Relaxed point defects in Sc3KIn2Se6 (Cmcm)

Each is one defect in a periodic cell, named by the atoms that it adds and removes. Nearby atoms may have rearranged, and its site needn't be the most stable one. Unless it was free, the lattice is the bulk crystal's, which may come from another functional.

One interstitial In atom (In13K6Sc18Se36, charge +1), loosely relaxed in r2SCAN+rVV10:
73
Lattice="-11.7335 0 0 -5.8668 10.1641 0 0 0 -15.2043" pbc="T T T"
Sc -7.825 6.775 -15.178
Se -11.767 2.291 -13.812
Se -13.669 5.589 -13.817
Se -15.738 8.98 -13.783
Se -3.985 2.211 -13.749
Se -9.772 5.648 -13.734
Se -5.856 5.577 -13.677
Se -11.819 8.95 -13.657
Se -7.872 9.075 -13.679
Se -7.942 2.222 -13.647
In -9.559 0.777 -11.408
In -0.845 0.895 -11.39
K -5.916 1.091 -11.401
In -2.856 2.884 -11.392
In -7.808 4.513 -11.396
K -11.618 4.573 -11.406
In -3.554 5.611 -11.416
K -6.015 7.817 -11.4
In -9.782 7.902 -11.408
In -13.885 8.274 -11.413
Se -7.943 2.229 -9.154
Se -5.851 5.575 -9.13
Se -9.773 5.654 -9.075
Se -11.818 8.947 -9.147
Se -7.874 9.087 -9.128
Se -3.984 2.213 -9.047
Se -11.769 2.296 -8.992
Se -13.682 5.596 -8.992
Se -15.733 8.982 -9.024
Sc -9.801 3.395 -7.556
Sc -5.953 3.36 -7.597
Sc -11.743 6.749 -7.556
Sc -7.822 6.776 -7.634
Sc -13.753 10.125 -7.584
Sc -9.843 10.1 -7.587
Sc -0.056 0 -7.527
Sc -1.996 3.359 -7.477
Sc -3.944 6.722 -7.529
Se -9.785 1.102 -6.053
Se -5.934 1.111 -6.11
Se -7.857 4.507 -6.094
Se -13.735 7.877 -6.059
Se -9.771 7.873 -6.087
Se -5.906 7.903 -6.071
Se -2.053 1.069 -6.034
Se -11.756 4.523 -6.01
Se -3.976 4.454 -6.037
K -11.781 2.208 -3.801
In -7.845 2.248 -3.79
In -4.025 2.221 -3.806
In -9.803 5.621 -3.797
In -13.757 5.653 -3.797
K -5.937 5.65 -3.8
In -15.68 9.01 -3.808
K -11.75 9.032 -3.802
In -7.853 8.989 -3.799
Se -9.786 1.106 -1.55
Se -2.049 1.072 -1.565
Se -11.755 4.523 -1.586
Se -3.973 4.459 -1.561
Se -5.927 1.109 -1.487
Se -7.847 4.502 -1.504
Se -13.731 7.883 -1.54
Se -9.772 7.886 -1.517
Se -5.9 7.902 -1.531
Sc -0.059 0.001 -0.071
Sc -2.003 3.353 -0.115
Sc -3.938 6.724 -0.069
Sc -9.795 3.393 -0.045
Sc -5.946 3.358 0.001
Sc -11.739 6.752 -0.048
Sc -13.753 10.127 -0.021
Sc -9.834 10.107 -0.007

Se in place of one K atom (In12K5Sc18Se37, charge +1), relaxed in r2SCAN+rVV10:
72
Lattice="-11.7335 0 0 -5.8668 10.1641 0 0 0 -15.2043" pbc="T T T"
Sc -11.767 6.825 -15.198
Sc -7.82 6.794 -15.194
Sc -3.935 6.767 -15.183
Se -11.718 2.297 -13.944
Se -7.895 2.325 -13.734
Se -3.885 2.319 -13.745
Se -5.901 5.626 -13.694
Se -13.693 5.663 -13.699
Se -9.791 5.655 -13.702
Se -15.68 9.079 -13.734
Se -11.749 9.081 -13.706
Se -7.86 9.073 -13.705
In -9.891 7.84 -11.475
In -9.131 0.633 -11.414
In -2.107 1.053 -11.417
K -5.786 1.301 -11.4
Se -11.318 2.491 -11.359
In -8.796 4.163 -11.39
In -3.776 4.575 -11.393
In -13.532 7.829 -11.361
K -5.899 7.869 -11.404
Se -7.858 2.336 -9.069
Se -3.853 2.334 -9.067
Se -5.869 5.64 -9.118
Se -13.675 5.678 -9.109
Se -9.753 5.683 -9.1
Se -15.659 9.086 -9.068
Se -11.732 9.089 -9.101
Se -7.826 9.109 -9.105
Se -11.666 2.328 -8.854
Sc -7.823 0.031 -7.566
Sc -3.886 0.051 -7.584
Sc -5.839 3.448 -7.595
Sc -15.649 6.787 -7.613
Sc -11.74 6.835 -7.609
Sc -7.794 6.815 -7.625
Sc -13.708 3.486 -7.537
Sc -9.711 3.476 -7.462
Sc -5.864 10.153 -7.522
Se -5.861 1.203 -6.083
Se -1.963 1.166 -6.057
Se -13.712 7.924 -6.079
Se -9.732 7.929 -6.105
Se -5.859 7.949 -6.056
Se -9.727 1.147 -6.013
Se -11.713 4.632 -6.025
Se -7.793 4.582 -6.033
Se -3.884 4.553 -6.032
K -11.738 2.32 -3.804
In -7.795 2.298 -3.813
In -3.925 2.267 -3.792
In -13.686 5.712 -3.783
In -9.76 5.738 -3.825
K -5.852 5.714 -3.798
In -15.645 9.052 -3.819
K -11.723 9.07 -3.806
In -7.841 9.078 -3.745
Se -9.741 1.129 -1.594
Se -1.973 1.154 -1.562
Se -3.916 4.545 -1.565
Se -11.733 4.634 -1.578
Se -7.83 4.558 -1.578
Se -5.887 1.192 -1.52
Se -13.733 7.921 -1.526
Se -9.766 7.921 -1.509
Se -5.886 7.944 -1.54
Sc -13.72 3.477 -0.064
Sc -9.759 3.453 -0.137
Sc -5.876 10.151 -0.073
Sc -7.841 0.027 -0.037
Sc -3.91 0.041 -0.024
Sc -5.866 3.434 -0.007

Se in place of one K atom (In12K5Sc18Se37, charge -3), relaxed in r2SCAN+rVV10:
72
Lattice="-11.7335 0 0 -5.8668 10.1641 0 0 0 -15.2043" pbc="T T T"
Sc -5.862 3.398 -15.202
Sc -13.703 10.148 -15.193
Se -11.732 2.214 -13.976
Se -13.718 5.65 -13.956
Se -9.741 5.665 -13.969
Se -3.873 2.268 -13.752
Se -7.868 2.283 -13.747
Se -5.859 5.628 -13.726
Se -15.636 9.031 -13.729
Se -11.721 8.983 -13.738
Se -7.822 9.031 -13.734
K -5.879 1.132 -11.404
In -10.118 1.749 -11.431
In -1.6 1.786 -11.397
Se -11.704 4.498 -11.396
In -8.585 4.52 -11.385
In -3.254 4.483 -11.403
In -13.241 7.229 -11.401
In -10.074 7.377 -11.397
K -5.866 7.899 -11.4
Se -7.873 2.289 -9.062
Se -3.87 2.275 -9.059
Se -5.862 5.63 -9.08
Se -15.636 9.038 -9.078
Se -11.721 8.987 -9.068
Se -7.826 9.038 -9.067
Se -13.734 5.66 -8.852
Se -11.726 2.212 -8.832
Se -9.744 5.672 -8.833
Sc -5.867 3.403 -7.608
Sc -9.751 10.147 -7.595
Sc -13.702 10.154 -7.614
Sc -9.757 3.377 -7.457
Sc -1.965 3.372 -7.465
Sc -11.736 6.792 -7.465
Sc -7.764 6.798 -7.54
Sc -3.959 6.81 -7.546
Sc -5.856 10.099 -7.538
Se -5.869 1.138 -6.123
Se -9.722 1.08 -5.998
Se -2.003 1.086 -5.998
Se -7.793 4.493 -6.003
Se -3.931 4.487 -6.003
Se -13.72 7.938 -6.016
Se -9.741 7.931 -5.998
Se -5.865 7.916 -5.973
Se -11.738 4.543 -5.93
K -11.728 2.195 -3.804
In -3.997 2.236 -3.807
In -7.75 2.254 -3.797
In -13.735 5.682 -3.806
In -9.755 5.662 -3.809
K -5.864 5.656 -3.802
In -15.635 9.025 -3.795
In -7.841 9.045 -3.797
K -11.74 9.11 -3.802
Se -11.731 4.54 -1.671
Se -9.723 1.084 -1.603
Se -1.993 1.082 -1.604
Se -7.79 4.495 -1.597
Se -3.933 4.491 -1.605
Se -13.718 7.94 -1.585
Se -9.737 7.931 -1.605
Se -5.858 7.916 -1.625
Se -5.864 1.132 -1.482
Sc -9.754 3.381 -0.143
Sc -1.97 3.371 -0.142
Sc -11.729 6.79 -0.137
Sc -7.764 6.795 -0.062
Sc -3.952 6.799 -0.052
Sc -5.856 10.096 -0.061
Sc -9.744 10.144 -0.003

Se in place of one K atom (In12K5Sc18Se37, charge -2, atomic moments summing to 0.7 μB), relaxed in r2SCAN+rVV10:
72
Lattice="-11.7335 0 0 -5.8668 10.1641 0 0 0 -15.2043" pbc="T T T"
Sc -5.887 3.409 -15.176
Se -11.757 2.219 -13.979
Se -9.802 5.686 -13.865
Se -13.728 5.642 -13.795
Se -15.648 9.032 -13.756
Se -7.818 9.063 -13.759
Se -7.916 2.288 -13.699
Se -3.904 2.274 -13.708
Se -5.891 5.658 -13.71
Se -11.734 9.039 -13.75
In -9.929 1.215 -11.452
In -9.68 7.938 -11.453
K -5.953 1.094 -11.396
In -1.651 1.571 -11.402
Se -11.345 3.856 -11.354
In -3.884 4.548 -11.438
In -8.413 4.597 -11.373
In -12.322 6.49 -11.372
K -5.829 7.949 -11.399
Se -7.921 2.306 -9.099
Se -3.899 2.287 -9.099
Se -5.89 5.664 -9.095
Se -15.637 9.045 -9.056
Se -11.737 9.039 -9.054
Se -7.827 9.079 -9.054
Se -13.734 5.659 -9.001
Se -9.79 5.712 -8.915
Se -11.748 2.255 -8.839
Sc -7.838 0.015 -7.602
Sc -3.929 0.019 -7.583
Sc -5.889 3.42 -7.632
Sc -7.812 6.826 -7.557
Sc -3.944 6.809 -7.581
Sc -9.78 3.426 -7.474
Sc -1.996 3.414 -7.508
Sc -11.755 6.827 -7.498
Sc -5.849 10.12 -7.521
Se -5.892 1.187 -6.095
Se -9.74 1.121 -5.999
Se -2.01 1.125 -6.018
Se -7.817 4.534 -6.044
Se -3.951 4.518 -6.049
Se -11.772 4.584 -5.958
Se -13.738 7.937 -6.033
Se -9.764 7.938 -6.012
Se -5.874 7.922 -6.005
K -11.747 2.249 -3.801
In -7.8 2.299 -3.804
In -3.979 2.277 -3.813
K -5.877 5.65 -3.801
In -13.761 5.692 -3.8
In -9.779 5.669 -3.807
In -15.66 9.033 -3.799
K -11.76 9.111 -3.798
In -7.85 9.057 -3.803
Se -9.73 1.121 -1.614
Se -2.013 1.118 -1.6
Se -3.953 4.515 -1.552
Se -11.766 4.579 -1.631
Se -13.727 7.93 -1.563
Se -9.766 7.927 -1.586
Se -5.877 7.899 -1.593
Se -5.891 1.176 -1.504
Se -7.816 4.523 -1.549
Sc -9.785 3.405 -0.116
Sc -1.99 3.398 -0.094
Sc -11.753 6.817 -0.088
Sc -5.849 10.118 -0.103
Sc -7.848 0.003 0
Sc -3.92 0.013 -0.026
Sc -7.823 6.805 -0.045
Sc -3.935 6.792 -0.021

Se in place of one K atom (In12K5Sc18Se37, charge -4, atomic moments summing to 0.5 μB), relaxed in r2SCAN+rVV10:
72
Lattice="-11.7335 0 0 -5.8668 10.1641 0 0 0 -15.2043" pbc="T T T"
Se -11.734 2.232 -14.012
Se -13.701 5.644 -14.006
Se -9.76 5.656 -14.008
Se -7.851 2.273 -13.79
Se -3.885 2.266 -13.798
Se -5.862 5.628 -13.756
Se -15.634 9.033 -13.756
Se -11.726 9 -13.791
Se -7.822 9.033 -13.761
K -5.874 1.129 -11.404
In -10.179 1.804 -11.413
In -1.556 1.865 -11.403
Se -11.713 4.505 -11.395
In -8.662 4.522 -11.394
In -3.156 4.525 -11.414
In -13.204 7.156 -11.395
In -10.096 7.289 -11.402
K -5.854 7.893 -11.4
Se -5.864 5.629 -9.05
Se -7.856 2.28 -9.014
Se -3.884 2.269 -9.011
Se -15.634 9.038 -9.046
Se -11.729 9.003 -9.019
Se -7.825 9.038 -9.043
Se -11.726 2.232 -8.793
Se -13.716 5.651 -8.802
Se -9.761 5.658 -8.795
Sc -5.864 3.394 -7.576
Sc -13.695 10.159 -7.578
Sc -9.758 10.151 -7.573
Sc -7.767 6.797 -7.535
Sc -3.957 6.805 -7.536
Sc -5.856 10.102 -7.53
Sc -9.754 3.376 -7.431
Sc -1.967 3.37 -7.441
Sc -11.736 6.795 -7.441
Se -5.867 1.14 -6.072
Se -9.727 1.078 -5.973
Se -2.001 1.083 -5.979
Se -7.795 4.497 -5.98
Se -3.929 4.489 -5.977
Se -13.726 7.936 -5.99
Se -9.739 7.929 -5.977
Se -5.867 7.916 -5.965
Se -11.738 4.545 -5.896
K -11.732 2.188 -3.804
In -3.986 2.236 -3.806
In -7.762 2.255 -3.799
In -13.74 5.679 -3.803
In -9.751 5.658 -3.809
K -5.864 5.66 -3.801
In -15.639 9.023 -3.797
In -7.842 9.041 -3.798
K -11.737 9.094 -3.802
Se -11.731 4.54 -1.708
Se -9.729 1.083 -1.629
Se -1.991 1.08 -1.623
Se -7.791 4.499 -1.619
Se -3.932 4.494 -1.625
Se -13.723 7.939 -1.612
Se -9.737 7.931 -1.627
Se -5.86 7.917 -1.634
Se -5.864 1.136 -1.529
Sc -9.751 3.376 -0.165
Sc -1.97 3.369 -0.166
Sc -11.73 6.792 -0.167
Sc -7.768 6.794 -0.071
Sc -3.951 6.799 -0.061
Sc -5.854 10.101 -0.068
Sc -5.863 3.391 -0.029
Sc -9.75 10.149 -0.028
Sc -13.699 10.155 -0.022

Se in place of one Sc atom (In12K6Sc17Se37, charge +1), loosely relaxed in r2SCAN+rVV10:
72
Lattice="-11.7335 0 0 -5.8668 10.1641 0 0 0 -15.2043" pbc="T T T"
Sc -11.735 0.007 -15.202
Sc -9.785 3.408 -15.192
Se -11.746 2.249 -13.689
Se -7.827 2.247 -13.675
Se -3.893 2.261 -13.718
Se -5.841 5.636 -13.695
Se -13.696 5.663 -13.706
Se -9.75 5.666 -13.669
Se -7.83 9.043 -13.673
Se -15.601 9.058 -13.727
Se -11.759 9.056 -13.74
In -9.781 1.127 -11.411
K -5.841 1.132 -11.393
In -1.939 1.156 -11.405
K -11.748 4.509 -11.414
In -7.803 4.453 -11.358
In -3.885 4.494 -11.406
In -13.669 7.912 -11.387
K -5.853 7.897 -11.399
In -9.828 7.919 -11.31
Se -9.755 5.655 -9.162
Se -11.739 2.246 -9.106
Se -7.846 2.276 -9.114
Se -3.898 2.277 -9.095
Se -5.867 5.601 -9.137
Se -13.717 5.661 -9.123
Se -15.638 9.045 -9.126
Se -11.741 9.027 -9.113
Se -7.857 9.054 -9.144
Sc -7.834 0.002 -7.615
Sc -3.916 0.003 -7.598
Sc -0.005 0.002 -7.606
Sc -13.687 3.393 -7.602
Sc -9.783 3.387 -7.6
Sc -5.874 3.384 -7.591
Sc -11.739 6.782 -7.615
Sc -7.819 6.776 -7.624
Sc -3.915 6.785 -7.61
Se -9.762 1.114 -6.094
Se -5.886 1.141 -6.089
Se -1.986 1.126 -6.07
Se -7.845 4.517 -6.099
Se -11.74 4.557 -6.079
Se -13.71 7.903 -6.108
Se -9.754 7.882 -6.109
Se -5.877 7.92 -6.109
Se -3.878 4.513 -6.041
In -3.97 2.227 -3.885
K -11.7 2.264 -3.818
In -7.829 2.278 -3.834
In -9.772 5.648 -3.806
In -13.683 5.726 -3.838
K -5.891 5.663 -3.798
In -15.664 9.026 -3.815
K -11.711 9.023 -3.829
In -7.819 9.032 -3.798
Se -9.721 1.118 -1.469
Se -5.887 1.116 -1.514
Se -1.945 1.132 -1.542
Se -11.72 4.534 -1.534
Se -7.831 4.506 -1.5
Se -3.884 4.513 -1.545
Se -13.67 7.945 -1.519
Se -9.737 7.891 -1.525
Se -5.86 7.932 -1.52
Se -7.752 0.007 -0.004
Sc -3.844 0.001 -0.02
Sc -13.69 3.396 -0.005
Sc -5.849 3.414 -0.005
Sc -11.697 6.748 -0.005
Sc -7.81 6.774 -0.007
Sc -3.91 6.77 -0.016

Se in place of one Sc atom (In12K6Sc17Se37, charge -1), relaxed in r2SCAN+rVV10:
72
Lattice="-11.7335 0 0 -5.8668 10.1641 0 0 0 -15.2043" pbc="T T T"
Sc -9.745 3.43 -15.074
Sc -1.975 3.356 -15.143
Sc -5.95 3.395 -15.023
Se -13.693 5.688 -13.758
Se -9.861 5.786 -13.788
Se -15.556 9.01 -13.815
Se -11.75 8.984 -13.812
Se -5.826 5.734 -13.726
Se -7.812 9.04 -13.706
Se -11.747 2.238 -13.632
Se -3.898 2.228 -13.622
Se -7.9 2.702 -13.259
In -7.85 4.988 -11.65
In -13.664 7.931 -11.573
In -9.739 1.128 -11.453
K -5.894 1.045 -11.42
In -1.935 1.126 -11.391
K -11.712 4.567 -11.412
K -5.804 7.98 -11.409
In -3.917 4.543 -11.307
In -9.681 7.825 -11.238
Se -7.863 2.297 -9.173
Se -3.904 2.269 -9.161
Se -11.736 2.255 -9.138
Se -13.711 5.684 -9.128
Se -9.806 5.696 -9.057
Se -5.865 5.666 -9.111
Se -15.628 9.043 -9.1
Se -11.726 9.01 -9.103
Se -7.846 9.042 -9.107
Sc -5.903 3.397 -7.661
Sc -11.707 0.012 -7.608
Sc -7.824 0.01 -7.618
Sc -3.933 0.015 -7.601
Sc -13.696 3.411 -7.639
Sc -9.779 3.392 -7.617
Sc -15.647 6.796 -7.586
Sc -11.771 6.793 -7.551
Sc -7.822 6.776 -7.578
Se -3.94 4.492 -6.158
Se -9.748 1.141 -6.122
Se -1.973 1.148 -6.112
Se -5.873 1.174 -6.121
Se -11.74 4.527 -6.093
Se -7.839 4.508 -6.089
Se -13.722 7.911 -6.063
Se -9.763 7.911 -6.051
Se -5.872 7.94 -6.064
In -3.783 2.329 -3.902
In -9.806 5.613 -3.896
K -11.647 2.167 -3.805
K -5.84 5.615 -3.796
K -11.762 9.121 -3.802
In -7.822 9.067 -3.85
In -7.799 2.266 -3.676
In -15.6 9.029 -3.735
In -13.733 5.042 -3.537
Se -13.759 7.373 -2.017
Se -9.745 7.924 -1.602
Se -5.866 7.949 -1.576
Se -1.939 1.142 -1.498
Se -11.683 4.414 -1.485
Se -7.824 4.494 -1.451
Se -9.682 1.162 -1.39
Se -5.878 1.168 -1.432
Se -4.016 4.38 -1.4
Sc -11.788 6.759 -0.189
Sc -15.607 6.753 -0.141
Sc -7.83 6.812 -0.055
Sc -11.689 0.009 0
Sc -3.861 0 -0.01
Se -13.552 10.137 -0.033

Se in place of one Sc atom (In12K6Sc17Se37, charge -3), loosely relaxed in r2SCAN+rVV10:
72
Lattice="-11.7335 0 0 -5.8668 10.1641 0 0 0 -15.2043" pbc="T T T"
Sc -5.919 3.394 -15.166
Sc -3.952 6.83 -15.121
Sc -13.988 10.1 -15.138
Se -16.583 9.206 -14.743
Se -11.751 2.298 -13.776
Se -9.807 5.632 -13.797
Se -11.735 9.053 -13.837
Se -7.923 2.271 -13.696
Se -3.907 2.262 -13.69
Se -13.685 5.621 -13.726
Se -5.912 5.646 -13.641
Se -8.047 8.957 -13.589
Se -15.019 8.934 -12.883
In -1.839 1.138 -11.77
In -9.934 7.809 -11.846
In -9.85 1.263 -11.466
In -3.878 4.538 -11.479
K -5.903 1.071 -11.438
K -11.692 4.458 -11.425
K -5.919 7.983 -11.411
In -7.876 4.557 -11.267
In -13.101 7.67 -11.203
Se -3.905 2.285 -9.159
Se -5.885 5.656 -9.177
Se -11.753 2.272 -9.068
Se -7.865 2.289 -9.144
Se -13.702 5.677 -9.112
Se -9.806 5.661 -9.084
Se -15.623 9.082 -9.126
Se -7.871 9.073 -9.138
Se -11.757 9.065 -9.048
Sc -7.855 0.034 -7.569
Sc -3.904 0.041 -7.609
Sc -0.021 0.007 -7.602
Sc -9.801 3.394 -7.583
Sc -5.865 3.391 -7.64
Sc -1.974 3.373 -7.611
Sc -11.74 6.81 -7.559
Sc -7.845 6.828 -7.639
Sc -3.945 6.829 -7.621
Se -3.906 4.541 -6.162
Se -7.842 4.55 -6.168
Se -9.77 1.144 -6.061
Se -2.002 1.145 -6.106
Se -5.872 1.169 -6.142
Se -13.732 7.908 -6.082
Se -9.775 7.916 -6.075
Se -5.889 7.916 -6.106
Se -11.762 4.564 -6.047
K -5.866 5.51 -3.881
In -9.75 5.638 -3.906
K -11.807 2.24 -3.828
In -13.793 5.657 -3.843
K -11.787 9.112 -3.819
In -7.707 2.368 -3.613
In -15.757 9.04 -3.595
In -7.826 9.064 -3.599
In -4.047 2.278 -3.424
Se -9.602 1.277 -1.793
Se -5.998 7.775 -1.726
Se -2.08 1.17 -1.603
Se -11.765 4.562 -1.616
Se -9.789 7.903 -1.583
Se -7.83 4.529 -1.48
Se -13.75 7.895 -1.515
Se -5.941 1.122 -1.423
Se -3.948 4.539 -1.447
Sc -9.84 3.328 -0.092
Sc -11.771 6.775 -0.057
Sc -3.883 0.009 -0.047
Sc -1.936 3.35 -0.042
Sc -7.847 6.813 -0.036

Se in place of one Sc atom (In12K6Sc17Se37, charge -5), loosely relaxed in r2SCAN+rVV10:
72
Lattice="-11.7335 0 0 -5.8668 10.1641 0 0 0 -15.2043" pbc="T T T"
Sc -11.844 7.098 -14.894
Se -12.078 9.618 -14.59
Se -7.941 9.128 -13.86
Se -3.916 2.284 -13.83
Se -13.845 5.556 -13.834
Se -9.754 5.659 -13.829
Se -5.907 5.695 -13.815
Se -15.705 9.048 -13.75
Se -11.752 2.268 -13.716
Se -7.829 2.443 -13.681
Se -11.966 7.704 -12.064
In -9.688 1.079 -11.858
In -7.789 4.587 -11.753
K -5.884 0.792 -11.612
In -4.174 4.62 -11.514
In -14.5 7.316 -11.451
K -6.025 8.038 -11.453
K -11.759 4.558 -11.442
In -9.385 7.493 -11.371
In -2.009 1.17 -11.331
Se -11.742 2.261 -9.179
Se -7.802 2.276 -9.173
Se -3.913 2.248 -9.138
Se -13.679 5.666 -9.05
Se -9.79 5.692 -9.054
Se -5.871 5.711 -9.11
Se -15.587 9.083 -9.113
Se -11.7 9.064 -8.971
Se -7.853 9.103 -9.042
Sc -9.756 3.388 -7.657
Sc -5.886 3.422 -7.653
Sc -11.697 0.034 -7.631
Sc -7.786 0.048 -7.584
Sc -13.679 3.397 -7.626
Sc -15.637 6.822 -7.583
Sc -7.818 6.799 -7.572
Sc -3.938 0.045 -7.533
Sc -11.748 6.822 -7.546
Se -11.715 4.529 -6.154
Se -3.924 4.539 -6.168
Se -1.919 1.149 -6.119
Se -9.767 1.169 -6.136
Se -7.834 4.528 -6.118
Se -5.861 7.968 -6.088
Se -5.854 1.243 -6.036
Se -13.716 7.925 -6.046
Se -9.749 7.909 -6.013
K -5.86 5.673 -3.872
K -11.723 2.404 -3.84
In -3.73 2.485 -3.772
K -11.781 9.099 -3.795
In -7.81 9.122 -3.814
In -9.854 5.633 -3.702
In -7.904 2.286 -3.64
In -13.664 5.597 -3.552
In -15.597 9.158 -3.499
Se -5.693 1.504 -1.987
Se -13.771 7.773 -1.716
Se -9.818 1.205 -1.557
Se -1.898 1.18 -1.626
Se -7.855 4.57 -1.6
Se -3.928 4.588 -1.56
Se -9.769 7.891 -1.636
Se -5.896 7.966 -1.608
Se -11.727 4.678 -1.416
Sc -3.983 0.081 -0.24
Sc -9.761 3.363 -0.07
Sc -5.892 3.378 -0.117
Sc -1.969 3.387 -0.11
Sc -15.626 6.878 -0.107
Sc -7.884 6.852 -0.086
Sc -11.691 0.029 -0.035

Se in place of one Sc atom (In12K6Sc17Se37, charge -4, atomic moments summing to 0.6 μB), relaxed in r2SCAN+rVV10:
72
Lattice="-11.7335 0 0 -5.8668 10.1641 0 0 0 -15.2043" pbc="T T T"
Sc -11.846 7.031 -15.042
Se -12.118 9.601 -14.566
Se -3.889 2.276 -13.791
Se -13.814 5.573 -13.842
Se -9.782 5.667 -13.828
Se -5.894 5.68 -13.788
Se -15.702 9.032 -13.762
Se -7.928 9.108 -13.826
Se -11.746 2.267 -13.718
Se -7.844 2.444 -13.653
Se -11.958 8.019 -12.293
In -9.708 1.074 -11.829
In -7.816 4.601 -11.732
K -5.868 0.985 -11.514
K -11.764 4.63 -11.453
In -4.104 4.647 -11.458
In -14.461 7.398 -11.507
In -9.401 7.553 -11.383
K -6.016 8.011 -11.437
In -1.975 1.185 -11.28
Se -11.739 2.281 -9.168
Se -7.81 2.285 -9.164
Se -3.897 2.263 -9.126
Se -13.676 5.669 -9.064
Se -9.792 5.688 -9.064
Se -5.861 5.693 -9.11
Se -15.605 9.073 -9.108
Se -11.701 9.054 -9.013
Se -7.841 9.106 -9.046
Sc -11.695 0.044 -7.623
Sc -7.798 0.034 -7.605
Sc -3.938 0.039 -7.553
Sc -13.674 3.407 -7.605
Sc -9.753 3.392 -7.647
Sc -5.881 3.414 -7.643
Sc -15.63 6.812 -7.579
Sc -11.746 6.823 -7.558
Sc -7.817 6.795 -7.587
Se -9.757 1.169 -6.123
Se -5.865 1.211 -6.061
Se -1.936 1.151 -6.105
Se -11.705 4.541 -6.139
Se -7.83 4.531 -6.115
Se -3.918 4.524 -6.143
Se -13.714 7.92 -6.054
Se -5.864 7.965 -6.098
Se -9.743 7.911 -6.031
K -5.859 5.679 -3.869
In -7.805 9.106 -3.87
K -11.735 2.385 -3.846
In -9.827 5.63 -3.753
K -11.77 9.082 -3.817
In -3.882 2.369 -3.725
In -7.884 2.269 -3.635
In -13.688 5.577 -3.586
In -15.624 9.151 -3.549
Se -5.783 1.334 -1.786
Se -13.777 7.753 -1.74
Se -9.815 1.194 -1.569
Se -1.918 1.173 -1.634
Se -7.836 4.546 -1.582
Se -3.942 4.531 -1.565
Se -9.768 7.896 -1.615
Se -5.896 7.96 -1.602
Se -11.723 4.647 -1.46
Sc -3.899 0.084 -0.193
Sc -9.762 3.356 -0.068
Sc -5.893 3.372 -0.056
Sc -1.963 3.385 -0.102
Sc -7.874 6.832 -0.076
Sc -15.639 6.857 -0.117
Sc -11.68 0.027 -0.043

K in place of one Se atom (In12K7Sc18Se35, charge +1), loosely relaxed in r2SCAN+rVV10:
72
Lattice="-11.7335 0 0 -5.8668 10.1641 0 0 0 -15.2043" pbc="T T T"
Sc -7.82 6.756 -15.18
Sc -3.9 6.751 -15.2
Sc -13.669 10.137 -15.199
Se -3.816 2.279 -13.752
Se -15.692 9.026 -13.774
Se -7.739 9.041 -13.777
Se -7.848 2.255 -13.717
Se -13.665 5.495 -13.736
Se -9.753 5.562 -13.713
Se -5.855 5.599 -13.684
Se -11.709 9.001 -13.689
K -12.024 2.071 -13.199
In -3.872 4.577 -11.469
K -5.825 1.206 -11.443
In -7.838 4.537 -11.391
K -5.87 7.921 -11.384
In -9.781 8.092 -11.432
In -13.712 8.225 -11.428
In -9.415 0.921 -11.308
K -11.735 4.838 -11.273
In -2.244 0.922 -10.892
Se -11.78 2.263 -9.136
Se -7.855 2.266 -9.109
Se -5.885 5.629 -9.074
Se -13.753 5.699 -9.058
Se -9.74 5.694 -9.07
Se -11.731 9.041 -9.1
Se -3.919 2.263 -9.049
Se -15.679 9.046 -9.046
Se -7.836 9.029 -9.01
Sc -11.735 0.044 -7.553
Sc -7.838 0 -7.592
Sc -13.678 3.423 -7.596
Sc -9.814 3.401 -7.621
Sc -5.907 3.392 -7.578
Sc -11.745 6.787 -7.592
Sc -3.94 6.774 -7.558
Sc -7.821 6.747 -7.538
Sc -9.811 10.158 -7.525
Se -9.765 1.142 -6.083
Se -1.984 1.141 -6.068
Se -11.738 4.542 -6.09
Se -7.887 4.478 -6.081
Se -3.897 4.487 -6.061
Se -13.711 7.903 -6.06
Se -5.898 1.147 -6.044
Se -9.776 7.883 -6.03
Se -5.88 7.96 -6.032
In -3.935 2.205 -3.916
K -5.91 5.61 -3.94
In -13.663 5.674 -3.918
In -15.609 9.045 -3.871
In -7.877 9.065 -3.888
In -7.851 2.196 -3.804
K -11.731 2.267 -3.801
In -9.845 5.643 -3.799
K -11.74 9.02 -3.759
Se -4.024 4.56 -1.66
Se -5.85 7.733 -1.663
Se -7.743 4.532 -1.609
Se -9.784 1.126 -1.464
Se -5.851 1.117 -1.519
Se -13.685 7.858 -1.497
Se -9.752 7.863 -1.504
Se -1.869 1.131 -1.431
Se -11.704 4.423 -1.413
Sc -2.215 3.514 -0.298
Sc -5.831 9.831 -0.295
Sc -9.531 3.476 -0.175
Sc -5.859 3.346 -0.002
Sc -11.721 6.745 -0.002
Sc -9.756 10.152 -0.005
